Relaxed structures: Fm-3m LiF(100) on R-3m RbTmS2(0001)

10 cells of LiF(100) on 6 of RbTmS2(0001), with [001] along [1-210]; the film is strained by +4.3% and +0.4% in the plane and −1.2% along its normal. The learned potential PET-MAD placed the film on the substrate, for up to three pairs of terminations. DFT then relaxed up to 6 Å on each side of the interface, with the rest of the substrate held and the rest of the film rigid, and the same atoms of each slab alone.

The interface (90 F, 90 Li, 18 Rb, 36 S and 18 Tm atoms), relaxed in r2SCAN+rVV10:
252
Lattice="-7.9634 0 0 -1.9909 -10.3448 0 0 0 56" pbc="T T F"
Rb -7.985 -6.909 7.442
Rb -2.012 -3.461 7.442
Rb -4.003 -0.012 7.442
S -5.978 -8.047 9.51
S -1.993 -8.045 9.528
S -7.969 -4.599 9.51
S -3.984 -4.596 9.528
S -1.996 -1.15 9.51
S -5.975 -1.148 9.528
Tm -7.984 -9.206 11.027
Tm -3.972 -9.191 10.996
Tm -2.012 -5.757 11.027
Tm -5.963 -5.742 10.996
Tm -7.954 -2.294 10.996
Tm -4.003 -2.309 11.027
S -5.964 -10.337 12.521
S -7.955 -6.889 12.521
S -3.996 -6.902 12.521
S -5.987 -3.454 12.521
S -1.982 -3.44 12.521
S -0.014 -0.006 12.521
Rb -5.973 -8.046 14.844
Rb -1.991 -8.046 14.844
Rb -7.963 -4.598 14.844
Rb -3.982 -4.598 14.844
Rb -5.973 -1.149 14.844
Rb -1.991 -1.149 14.844
S -7.963 -9.195 17.193
S -3.982 -9.195 17.193
S -5.973 -5.747 17.193
S -1.991 -5.747 17.193
S -7.963 -2.299 17.193
S -3.982 -2.299 17.193
Tm -7.963 -6.896 18.646
Tm -3.982 -6.896 18.646
Tm -5.973 -3.448 18.646
Tm -1.991 -3.448 18.646
Tm -3.982 0 18.646
Tm 0 0 18.646
S -5.973 -8.046 20.099
S -1.991 -8.046 20.099
S -7.963 -4.598 20.099
S -3.982 -4.598 20.099
S -5.973 -1.149 20.099
S -1.991 -1.149 20.099
Rb -7.963 -9.195 22.449
Rb -3.982 -9.195 22.449
Rb -5.973 -5.747 22.449
Rb -1.991 -5.747 22.449
Rb -7.963 -2.299 22.449
Rb -3.982 -2.299 22.449
S -9.944 -10.339 24.804
S -7.971 -6.903 24.812
S -3.972 -6.893 24.808
S -1.999 -3.454 24.812
S -5.961 -3.445 24.805
S -3.988 -0.004 24.809
Tm -2.008 -8.059 26.275
Tm -5.953 -8.036 26.256
Tm -7.942 -4.588 26.253
Tm -4 -4.61 26.274
Tm -5.989 -1.159 26.27
Tm -1.97 -1.137 26.252
S -7.965 -9.199 27.721
S -3.977 -9.194 27.721
S -1.992 -5.752 27.721
S -5.968 -5.744 27.721
S -7.954 -2.294 27.713
S -3.985 -2.298 27.72
Rb -1.977 -3.441 29.725
Rb -7.952 -6.893 29.75
Rb -3.976 -0.002 29.751
F -8.151 -9.651 32.743
F -4.207 -9.667 32.739
Li -2.197 -9.665 32.727
F -6.197 -7.6 32.726
Li -4.181 -7.581 32.73
F -8.173 -5.529 32.706
F -2.192 -3.449 32.721
F -4.176 -1.37 32.715
F -2.178 -7.589 32.751
Li -2.209 -5.555 32.809
Li -6.158 -5.499 32.769
F -4.18 -5.519 32.764
F -6.178 -3.453 32.776
Li -4.209 -3.468 32.784
Li -8.14 -3.436 32.81
F -8.177 -1.391 32.761
Li -6.191 -1.398 32.755
Li -2.183 -1.361 32.829
Li -6.181 -9.638 32.867
Li -8.177 -7.623 32.864
Li -8.179 -9.678 34.723
F -6.178 -9.658 34.747
F -2.196 -9.659 34.719
Li -4.177 -9.646 34.716
F -8.165 -7.59 34.745
Li -6.168 -7.574 34.72
F -4.189 -7.593 34.718
Li -2.206 -7.604 34.717
Li -8.165 -5.517 34.715
F -6.182 -5.527 34.724
Li -4.187 -5.528 34.715
F -2.189 -5.521 34.73
F -8.172 -3.459 34.733
Li -6.174 -3.45 34.722
Li -2.196 -3.456 34.714
F -4.18 -3.447 34.728
Li -8.164 -1.375 34.717
F -6.173 -1.38 34.724
Li -4.19 -1.392 34.715
F -2.2 -1.384 34.736
F -8.171 -9.662 36.692
Li -6.176 -9.659 36.694
F -4.183 -9.658 36.69
Li -2.196 -9.66 36.691
Li -8.167 -7.591 36.694
F -6.174 -7.588 36.692
Li -4.186 -7.591 36.69
F -2.198 -7.592 36.689
F -8.167 -5.521 36.692
Li -6.178 -5.522 36.691
F -4.186 -5.522 36.687
Li -2.193 -5.522 36.69
Li -8.17 -3.454 36.691
F -6.176 -3.453 36.689
Li -4.183 -3.453 36.691
F -2.195 -3.454 36.691
F -8.166 -1.383 36.688
Li -6.176 -1.384 36.692
F -4.187 -1.385 36.692
Li -2.196 -1.384 36.691
Li -8.168 -9.66 38.653
F -6.177 -9.66 38.653
Li -4.186 -9.66 38.653
F -2.195 -9.66 38.653
F -8.168 -7.591 38.653
Li -6.177 -7.591 38.653
F -4.186 -7.591 38.653
Li -2.195 -7.591 38.653
Li -8.168 -5.522 38.653
F -6.177 -5.522 38.653
Li -4.186 -5.522 38.653
F -2.195 -5.522 38.653
F -8.168 -3.453 38.653
Li -6.177 -3.453 38.653
F -4.186 -3.453 38.653
Li -2.195 -3.453 38.653
Li -8.168 -1.384 38.653
F -6.177 -1.384 38.653
Li -4.186 -1.384 38.653
F -2.195 -1.384 38.653
F -8.168 -9.66 40.612
Li -6.177 -9.66 40.612
F -4.186 -9.66 40.612
Li -2.195 -9.66 40.612
Li -8.168 -7.591 40.612
F -6.177 -7.591 40.612
Li -4.186 -7.591 40.612
F -2.195 -7.591 40.612
F -8.168 -5.522 40.612
Li -6.177 -5.522 40.612
F -4.186 -5.522 40.612
Li -2.195 -5.522 40.612
Li -8.168 -3.453 40.612
F -6.177 -3.453 40.612
Li -4.186 -3.453 40.612
F -2.195 -3.453 40.612
F -8.168 -1.384 40.612
Li -6.177 -1.384 40.612
F -4.186 -1.384 40.612
Li -2.195 -1.384 40.612
Li -8.168 -9.66 42.571
F -6.177 -9.66 42.571
Li -4.186 -9.66 42.571
F -2.195 -9.66 42.571
F -8.168 -7.591 42.571
Li -6.177 -7.591 42.571
F -4.186 -7.591 42.571
Li -2.195 -7.591 42.571
Li -8.168 -5.522 42.571
F -6.177 -5.522 42.571
Li -4.186 -5.522 42.571
F -2.195 -5.522 42.571
F -8.168 -3.453 42.571
Li -6.177 -3.453 42.571
F -4.186 -3.453 42.571
Li -2.195 -3.453 42.571
Li -8.168 -1.384 42.571
F -6.177 -1.384 42.571
Li -4.186 -1.384 42.571
F -2.195 -1.384 42.571
F -8.168 -9.66 44.531
Li -6.177 -9.66 44.531
F -4.186 -9.66 44.531
Li -2.195 -9.66 44.531
Li -8.168 -7.591 44.531
F -6.177 -7.591 44.531
Li -4.186 -7.591 44.531
F -2.195 -7.591 44.531
F -8.168 -5.522 44.531
Li -6.177 -5.522 44.531
F -4.186 -5.522 44.531
Li -2.195 -5.522 44.531
Li -8.168 -3.453 44.531
F -6.177 -3.453 44.531
Li -4.186 -3.453 44.531
F -2.195 -3.453 44.531
F -8.168 -1.384 44.531
Li -6.177 -1.384 44.531
F -4.186 -1.384 44.531
Li -2.195 -1.384 44.531
Li -8.163 -9.657 46.505
F -6.176 -9.661 46.493
Li -4.181 -9.657 46.505
F -2.194 -9.661 46.493
F -8.166 -7.592 46.493
Li -6.172 -7.588 46.505
F -4.185 -7.592 46.493
Li -2.19 -7.588 46.505
Li -8.163 -5.519 46.505
F -6.176 -5.523 46.493
Li -4.181 -5.519 46.505
F -2.194 -5.523 46.493
F -8.166 -3.454 46.493
F -4.185 -3.454 46.493
Li -6.172 -3.45 46.505
Li -2.19 -3.45 46.505
Li -8.163 -1.381 46.505
F -6.175 -1.385 46.493
Li -4.181 -1.381 46.505
F -2.194 -1.385 46.493
Li -6.175 -9.661 48.415
Li -2.193 -9.661 48.415
Li -8.165 -7.592 48.415
Li -4.184 -7.592 48.415
Li -6.175 -5.523 48.415
Li -2.193 -5.523 48.415
Li -8.165 -3.454 48.415
Li -4.184 -3.454 48.415
Li -6.175 -1.385 48.415
Li -2.193 -1.385 48.415
F -8.165 -9.66 48.494
F -4.183 -9.66 48.494
F -6.174 -7.591 48.494
F -2.192 -7.591 48.494
F -8.165 -5.522 48.494
F -4.183 -5.522 48.494
F -6.174 -3.453 48.494
F -2.192 -3.453 48.494
F -8.165 -1.384 48.494
F -4.183 -1.384 48.494

The strained slab of Fm-3m LiF(100) alone (90 F and 90 Li atoms), relaxed in r2SCAN+rVV10:
180
Lattice="-7.9634 0 0 -1.9909 -10.3448 0 0 0 28.8" pbc="T T F"
F -8.164 -9.659 6.533
F -4.181 -9.659 6.533
F -6.172 -7.592 6.532
F -2.191 -7.585 6.533
F -8.162 -5.519 6.532
F -4.183 -5.518 6.532
F -2.19 -3.45 6.532
F -6.172 -3.45 6.532
F -8.163 -1.382 6.533
F -4.182 -1.382 6.532
Li -6.174 -9.661 6.591
Li -2.19 -9.669 6.593
Li -8.164 -7.591 6.592
Li -4.182 -7.594 6.591
Li -6.171 -5.517 6.592
Li -2.19 -5.525 6.592
Li -8.165 -3.454 6.592
Li -4.181 -3.454 6.592
Li -6.172 -1.388 6.593
Li -2.191 -1.385 6.592
Li -8.162 -9.659 8.507
F -6.173 -9.658 8.52
Li -4.182 -9.659 8.506
F -2.191 -9.658 8.52
F -8.163 -7.588 8.519
Li -6.174 -7.592 8.506
F -4.182 -7.588 8.519
Li -2.191 -7.59 8.505
Li -8.163 -5.52 8.506
F -6.172 -5.518 8.519
Li -4.184 -5.522 8.506
F -2.191 -5.519 8.519
F -8.164 -3.451 8.52
Li -6.174 -3.453 8.509
Li -2.191 -3.453 8.507
F -4.182 -3.45 8.52
Li -8.164 -1.384 8.511
F -6.173 -1.382 8.521
Li -4.182 -1.385 8.508
F -2.191 -1.382 8.52
F -8.164 -9.658 10.48
Li -6.173 -9.663 10.481
F -4.183 -9.656 10.48
Li -2.192 -9.654 10.48
Li -8.164 -7.587 10.481
F -6.173 -7.586 10.48
Li -4.184 -7.592 10.48
F -2.191 -7.588 10.48
F -8.164 -5.519 10.48
Li -6.173 -5.523 10.48
F -4.182 -5.518 10.48
Li -2.193 -5.519 10.48
Li -8.165 -3.455 10.482
F -6.173 -3.45 10.48
Li -4.186 -3.454 10.482
F -2.191 -3.45 10.48
F -8.164 -1.381 10.48
Li -6.176 -1.381 10.481
F -4.182 -1.381 10.481
Li -2.192 -1.385 10.482
Li -8.165 -9.656 12.444
F -6.174 -9.656 12.444
Li -4.183 -9.656 12.444
F -2.192 -9.656 12.444
F -8.165 -7.587 12.444
Li -6.174 -7.587 12.444
F -4.183 -7.587 12.444
Li -2.192 -7.587 12.444
Li -8.165 -5.518 12.444
F -6.174 -5.518 12.444
Li -4.183 -5.518 12.444
F -2.192 -5.518 12.444
F -8.165 -3.449 12.444
Li -6.174 -3.449 12.444
F -4.183 -3.449 12.444
Li -2.192 -3.449 12.444
Li -8.165 -1.38 12.444
F -6.174 -1.38 12.444
Li -4.183 -1.38 12.444
F -2.192 -1.38 12.444
F -8.165 -9.656 14.403
Li -6.174 -9.656 14.403
F -4.183 -9.656 14.403
Li -2.192 -9.656 14.403
Li -8.165 -7.587 14.403
F -6.174 -7.587 14.403
Li -4.183 -7.587 14.403
F -2.192 -7.587 14.403
F -8.165 -5.518 14.403
Li -6.174 -5.518 14.403
F -4.183 -5.518 14.403
Li -2.192 -5.518 14.403
Li -8.165 -3.449 14.403
F -6.174 -3.449 14.403
Li -4.183 -3.449 14.403
F -2.192 -3.449 14.403
F -8.165 -1.38 14.403
Li -6.174 -1.38 14.403
F -4.183 -1.38 14.403
Li -2.192 -1.38 14.403
Li -8.165 -9.656 16.362
F -6.174 -9.656 16.362
Li -4.183 -9.656 16.362
F -2.192 -9.656 16.362
F -8.165 -7.587 16.362
Li -6.174 -7.587 16.362
F -4.183 -7.587 16.362
Li -2.192 -7.587 16.362
Li -8.165 -5.518 16.362
F -6.174 -5.518 16.362
Li -4.183 -5.518 16.362
F -2.192 -5.518 16.362
F -8.165 -3.449 16.362
Li -6.174 -3.449 16.362
F -4.183 -3.449 16.362
Li -2.192 -3.449 16.362
Li -8.165 -1.38 16.362
F -6.174 -1.38 16.362
Li -4.183 -1.38 16.362
F -2.192 -1.38 16.362
F -8.165 -9.656 18.321
Li -6.174 -9.656 18.321
F -4.183 -9.656 18.321
Li -2.192 -9.656 18.321
Li -8.165 -7.587 18.321
F -6.174 -7.587 18.321
Li -4.183 -7.587 18.321
F -2.192 -7.587 18.321
F -8.165 -5.518 18.321
Li -6.174 -5.518 18.321
F -4.183 -5.518 18.321
Li -2.192 -5.518 18.321
Li -8.165 -3.449 18.321
F -6.174 -3.449 18.321
Li -4.183 -3.449 18.321
F -2.192 -3.449 18.321
F -8.165 -1.38 18.321
Li -6.174 -1.38 18.321
F -4.183 -1.38 18.321
Li -2.192 -1.38 18.321
Li -8.16 -9.653 20.295
F -6.173 -9.658 20.283
Li -4.178 -9.653 20.295
F -2.191 -9.658 20.283
F -8.163 -7.588 20.283
Li -6.169 -7.584 20.295
F -4.182 -7.588 20.283
Li -2.187 -7.584 20.295
Li -8.16 -5.515 20.295
F -6.172 -5.52 20.283
Li -4.178 -5.515 20.295
F -2.191 -5.52 20.283
F -8.163 -3.451 20.283
F -4.182 -3.451 20.283
Li -6.169 -3.446 20.295
Li -2.187 -3.446 20.295
Li -8.16 -1.377 20.295
F -6.173 -1.382 20.283
Li -4.178 -1.377 20.295
F -2.191 -1.382 20.283
Li -6.172 -9.657 22.206
Li -2.19 -9.657 22.206
Li -8.162 -7.588 22.206
Li -4.181 -7.588 22.206
Li -6.172 -5.519 22.206
Li -2.19 -5.519 22.206
Li -8.162 -3.45 22.206
Li -4.181 -3.45 22.206
Li -6.172 -1.381 22.206
Li -2.19 -1.381 22.206
F -8.162 -9.656 22.285
F -4.18 -9.656 22.285
F -6.171 -7.587 22.285
F -2.189 -7.587 22.285
F -8.162 -5.518 22.285
F -4.18 -5.518 22.285
F -6.171 -3.449 22.285
F -2.189 -3.449 22.285
F -8.162 -1.38 22.285
F -4.18 -1.38 22.285
